Relaxed structures: Fm-3m LiCl(100) on I4/mmm CaO2(001)

4 cells of LiCl(100) on 5 of CaO2(001), with [01-1] along [120]; the film is strained by +1.8% and +1.8% in the plane and −1.0% along its normal. The learned potential PET-MAD placed the film on the substrate, for up to three pairs of terminations. DFT then relaxed up to 6 Å on each side of the interface, with the rest of the substrate held and the rest of the film rigid, and the same atoms of each slab alone.

The interface (30 Ca, 32 Cl, 32 Li and 60 O atoms), relaxed in r2SCAN+rVV10:
154
Lattice="3.2731 6.5462 0 -6.5462 3.2731 0 0 0 51.84" pbc="T T F"
O -3.276 3.264 6.636
O -0.002 3.264 6.636
O -3.276 6.537 6.636
O -0.003 6.537 6.636
O -3.276 9.81 6.636
Ca -1.639 1.629 7.458
Ca -4.912 4.902 7.458
Ca -1.639 4.902 7.458
Ca 1.634 4.902 7.458
Ca -1.639 8.175 7.458
O -3.273 3.267 8.145
O 0 3.267 8.145
O -3.273 6.54 8.145
O 0 6.54 8.145
O -3.273 9.813 8.145
O -1.651 1.641 9.997
O -4.924 4.914 9.997
O -1.651 4.914 9.997
O 1.622 4.914 9.997
O -1.651 8.188 9.997
Ca -3.283 3.274 10.759
Ca -0.01 3.274 10.759
Ca -3.283 6.547 10.759
Ca -0.01 6.547 10.759
Ca 3.264 6.547 10.759
O -1.637 1.637 11.495
O -4.91 4.91 11.495
O -1.637 4.91 11.495
O 1.637 4.91 11.495
O -1.637 8.183 11.495
O 0 0 13.308
O -3.273 3.273 13.308
O 0 3.273 13.308
O -3.273 6.546 13.308
O 0 6.546 13.308
Ca -1.637 1.637 14.06
Ca -4.91 4.91 14.06
Ca -1.637 4.91 14.06
Ca 1.637 4.91 14.06
Ca -1.637 8.183 14.06
O 0 0 14.812
O -3.273 3.273 14.812
O 0 3.273 14.812
O -3.273 6.546 14.812
O 0 6.546 14.812
O -1.637 1.637 16.625
O -4.91 4.91 16.625
O -1.637 4.91 16.625
O 1.637 4.91 16.625
O -1.637 8.183 16.625
Ca 0 0 17.377
Ca -3.273 3.273 17.377
Ca 0 3.273 17.377
Ca -3.273 6.546 17.377
Ca 0 6.546 17.377
O -1.637 1.637 18.128
O -4.91 4.91 18.128
O -1.637 4.91 18.128
O 1.637 4.91 18.128
O -1.637 8.183 18.128
O 0 0 19.942
O -3.273 3.273 19.942
O 0 3.273 19.942
O -3.273 6.546 19.942
O 0 6.546 19.942
Ca -1.645 1.634 20.685
Ca -4.9 4.894 20.703
Ca -1.639 4.889 20.676
Ca 1.634 4.895 20.707
Ca -1.626 8.179 20.708
O -0.005 3.236 21.435
O -3.263 3.257 21.437
O -3.25 6.518 21.433
O -0.008 6.518 21.434
O 3.269 6.537 21.432
O 1.639 4.888 23.209
O -1.692 1.645 23.319
O -4.888 4.916 23.288
O -1.624 4.88 23.343
O -1.621 8.234 23.273
Ca -0.011 0.006 23.883
Ca -0.005 6.542 23.94
Ca -3.259 6.555 23.914
Ca 0.002 3.257 23.978
Ca -3.281 3.284 24.208
O 1.64 4.913 24.713
O -1.617 1.613 24.825
O -4.93 4.921 24.793
O -1.658 8.16 24.777
O -1.623 4.931 24.85
Cl -3.43 3.591 27.409
Cl -0.1 2.123 27.525
Cl -1.87 6.905 27.545
Li -2.451 1.268 27.614
Li -0.975 4.561 27.581
Cl 1.491 5.399 27.577
Li -4.271 6.131 27.656
Li -2.562 9.307 27.664
Li -0.143 2.079 30.026
Li -3.419 3.675 30.038
Li 1.474 5.348 30.033
Li -1.793 6.948 30.024
Cl -0.987 4.509 30.066
Cl -4.245 6.13 30.082
Cl 0.664 7.8 30.069
Cl -2.593 9.428 30.076
Cl -0.153 2.058 32.575
Cl -3.426 3.695 32.575
Li -0.971 4.513 32.575
Cl 1.484 5.331 32.575
Li -4.244 6.149 32.575
Cl -1.789 6.968 32.575
Li 0.665 7.786 32.575
Li -2.608 9.423 32.575
Li -0.153 2.058 35.092
Li -3.426 3.695 35.092
Cl -0.971 4.513 35.092
Li 1.484 5.331 35.092
Cl -4.244 6.149 35.092
Li -1.789 6.968 35.092
Cl 0.665 7.786 35.092
Cl -2.608 9.423 35.092
Cl -0.153 2.058 37.608
Cl -3.426 3.695 37.608
Li -0.971 4.513 37.608
Cl 1.484 5.331 37.608
Li -4.244 6.149 37.608
Cl -1.789 6.968 37.608
Li 0.665 7.786 37.608
Li -2.608 9.423 37.608
Li -0.153 2.058 40.125
Li -3.426 3.695 40.125
Cl -0.971 4.513 40.125
Li 1.484 5.331 40.125
Cl -4.244 6.149 40.125
Li -1.789 6.968 40.125
Cl 0.665 7.786 40.125
Cl -2.608 9.423 40.125
Cl -0.154 2.057 42.612
Cl -3.427 3.694 42.612
Cl 1.482 5.33 42.612
Cl -1.791 6.967 42.612
Li -0.96 4.522 42.677
Li -4.233 6.159 42.677
Li 0.677 7.795 42.677
Li -2.596 9.432 42.677
Li -0.15 2.065 45.018
Li -3.423 3.701 45.018
Li 1.487 5.338 45.018
Li -1.786 6.975 45.018
Cl -0.969 4.514 45.191
Cl -4.242 6.151 45.191
Cl 0.668 7.787 45.191
Cl -2.606 9.424 45.191

The strained slab of Fm-3m LiCl(100) alone (32 Cl and 32 Li atoms), relaxed in r2SCAN+rVV10:
64
Lattice="3.2731 6.5462 0 -6.5462 3.2731 0 0 0 30.72" pbc="T T F"
Cl -0.155 2.063 6.519
Cl -3.428 3.699 6.519
Cl 1.482 5.336 6.519
Cl -1.792 6.972 6.519
Li -0.973 4.52 6.692
Li -4.247 6.157 6.692
Li 0.663 7.793 6.692
Li -2.61 9.43 6.692
Li -0.154 2.064 9.034
Li -3.428 3.701 9.034
Li 1.482 5.337 9.034
Li -1.791 6.974 9.034
Cl -0.973 4.518 9.098
Cl -4.246 6.154 9.098
Cl 0.664 7.791 9.098
Cl -2.609 9.427 9.098
Cl -0.154 2.062 11.585
Cl -3.428 3.699 11.585
Li -0.973 4.517 11.585
Cl 1.482 5.336 11.585
Li -4.246 6.154 11.585
Cl -1.791 6.972 11.585
Li 0.664 7.79 11.585
Li -2.609 9.427 11.585
Li -0.154 2.062 14.101
Li -3.428 3.699 14.101
Cl -0.973 4.517 14.101
Li 1.482 5.336 14.101
Cl -4.246 6.154 14.101
Li -1.791 6.972 14.101
Cl 0.664 7.79 14.101
Cl -2.609 9.427 14.101
Cl -0.154 2.062 16.618
Cl -3.428 3.699 16.618
Li -0.973 4.517 16.618
Cl 1.482 5.336 16.618
Li -4.246 6.154 16.618
Cl -1.791 6.972 16.618
Li 0.664 7.79 16.618
Li -2.609 9.427 16.618
Li -0.154 2.062 19.134
Li -3.428 3.699 19.134
Cl -0.973 4.517 19.134
Li 1.482 5.336 19.134
Cl -4.246 6.154 19.134
Li -1.791 6.972 19.134
Cl 0.664 7.79 19.134
Cl -2.609 9.427 19.134
Cl -0.156 2.062 21.622
Cl -3.429 3.698 21.622
Cl 1.481 5.335 21.622
Cl -1.792 6.971 21.622
Li -0.961 4.526 21.687
Li -4.235 6.163 21.687
Li 0.675 7.8 21.687
Li -2.598 9.436 21.687
Li -0.151 2.069 24.027
Li -3.424 3.706 24.027
Li 1.485 5.343 24.027
Li -1.788 6.979 24.027
Cl -0.971 4.519 24.201
Cl -4.244 6.155 24.201
Cl 0.666 7.792 24.201
Cl -2.607 9.428 24.201
